Computed properties of K2LiAgTiS4 (P1)

K2LiAgTiS4 was built from K2Ag2TiS4 (C222; itself a constructed crystal) by rearranging the Ti and Ag atoms into a pattern of space group P1, then replacing 50% of the Ag by Li in an ordered pattern.

r2SCAN: meta-GGA DFT (VASP), gave the structure
HSE06: hybrid DFT (VASP), at the r2SCAN geometry

Computing times, on virtual CPUs of a shared Intel Xeon server
Method | k-points | One run
r2SCAN (VASP) | 3×3×3 | 6.7 min on 6 CPUs
mBEEF (VASP) | 3×3×3 | 13 min on 2 CPUs
r2SCAN+rVV10 (VASP) | 3×3×3 | 12 min on 4 CPUs
M11 (VASP) | 2×2×2 | 14 min on 16 CPUs
HSE06 (VASP) | 2×2×2 | 6.3 min on 16 CPUs
One run is the wall time to compute the 18-atom cell from scratch, at fixed geometry with those k-points, plus any analysis of its bands, orbitals and charges, which differs between methods.

The formation energy's elemental references include the S8 molecule. Optical values are for the mean permittivity over polarisations, from direct transitions, broadened by 0.1 eV or more, and lack excitons, local fields and phonons. They have a k-mesh of their own (4×4×4), which can leave them a few per cent off. For HSE06 they come from the transitions of r2SCAN, all moved by the difference between the direct gaps, which can jump by a few tenths of an eV where that gap changes its k-point or its bands. The onset of absorption is not the band gap. In tests on known crystals, it was typically 23% too low in PBEsol and 8% too low in r2SCAN, but 9% too high with the hybrid HSE06.

Triclinic, P1 (No. 1), with a = 7.302 Å, b = 8.114 Å, c = 8.310 Å, α = 88.5°, β = 72.2°, γ = 72.2°
S (0.169, 0.970, 0.728), (0.222, 0.417, 0.186), (0.738, 0.811, 0.565), (0.816, 0.296, 0.078), (0.825, 0.282, 0.524), (0.780, 0.833, 0.065), (0.187, 0.962, 0.179), (0.257, 0.452, 0.695)
K (0.486, 0.139, 0.409), (0.523, 0.608, 0.852), (0.500, 0.636, 0.402), (0.495, 0.119, 0.852)
Ti (0.014, 0.256, 0.257), (0.985, 0.997, 0.996)
Ag (0.972, 0.753, 0.748), (0.024, 0.503, 0.505)
Li (0.967, 0.963, 0.484), (0.038, 0.504, 0.973)

Method | Band gap (eV) | Formation energy (eV/atom) | Volume per atom (Å³) | Onset of strong absorption (10 per μm), in eV
r2SCAN | 0.30 | −1.254 | 24.73 | 2.60
HSE06 | 1.13 | n/a | n/a | 3.27

In r2SCAN the gap is nearly direct in this ordered cell; the valence edge is mainly S p and Ag d; the conduction edge is mainly Ti d. M11 typically makes a semiconductor's gap 4.2 eV too wide. The hybrid M11 in the program VASP disagrees on the band gap, giving 5.85 eV. LDA in the program GPAW disagrees on the volume per atom, giving 22.21 Å³.

At 0 K, the machine-learned potential MACE-MPA-0+D3(BJ) finds no imaginary vibration at the zone centre. Its r2SCAN energy of mixing from K2Ag2TiS4 and K2Li2TiS4 in the P1 structure is +6 meV/atom.